Relaxed crystal structures

SrPbAlTaO6 (F-43m), relaxed in r2SCAN:
{"group": "F-43m", "cell": {"a": 7.818}, "sites": [["Sr", "4c", 0.25, 0.25, 0.25], ["Pb", "4d", 0.75, 0.75, 0.75], ["Ta", "4a", 0, 0, 0], ["Al", "4b", 0.5, 0.5, 0.5], ["O", "24f", 0.2541, 0, 0]]}

LaAgAlTaO6 (F-43m), relaxed in r2SCAN:
{"group": "F-43m", "cell": {"a": 7.738}, "sites": [["La", "4c", 0.25, 0.25, 0.25], ["Ag", "4d", 0.75, 0.75, 0.75], ["Ta", "4a", 0, 0, 0], ["Al", "4b", 0.5, 0.5, 0.5], ["O", "24f", 0.2551, 0, 0]]}

PbNdMgTaO6 (R3), relaxed in r2SCAN:
{"group": "R3", "cell": {"a": 5.657, "c": 13.864}, "sites": [["Nd", "3a", 0, 0, 0.258], ["Pb", "3a", 0, 0, 0.7561], ["Ta", "3a", 0, 0, 0.9925], ["Mg", "3a", 0, 0, 0.494], ["O", "9b", 0.5947, 0.02, 0.2353], ["O", "9b", 0.4492, 1.0006, 0.7324]]}

SrPbYTaO6 (R3), relaxed in r2SCAN:
{"group": "R3", "cell": {"a": 5.916, "c": 14.279}, "sites": [["Sr", "3a", 0, 0, 0.258], ["Pb", "3a", 0, 0, 0.7714], ["Ta", "3a", 0, 0, -0.0008], ["Y", "3a", 0, 0, 0.5009], ["O", "9b", 0.5954, 0.0386, 0.2394], ["O", "9b", 0.4367, 0.9853, 0.7359]]}

CaPbScTaO6 (R3), relaxed in r2SCAN:
{"group": "R3", "cell": {"a": 5.657, "c": 14.074}, "sites": [["Ca", "3a", 0, 0, 0.258], ["Pb", "3a", 0, 0, 0.7512], ["Ta", "3a", 0, 0, 0.985], ["Sc", "3a", 0, 0, 0.4888], ["O", "9b", 0.5949, 0.0208, 0.2275], ["O", "9b", 0.4489, 1.0001, 0.7236]]}

Ba5Ta2O9I2 (P63/mmc), relaxed in r2SCAN:
{"group": "P6_3/mmc", "cell": {"a": 6.002, "c": 26.841}, "sites": [["Ba", "2c", "1/3", "2/3", 0.25], ["Ba", "4f", "1/3", "2/3", 0.8213], ["Ba", "4f", "1/3", "2/3", 0.0942], ["Ta", "4e", 0, 0, 0.1939], ["I", "4f", "1/3", "2/3", 0.9522], ["O", "6h", 0.8524, 0.7048, 0.25], ["O", "12k", 0.1625, 0.325, 0.1626]]}
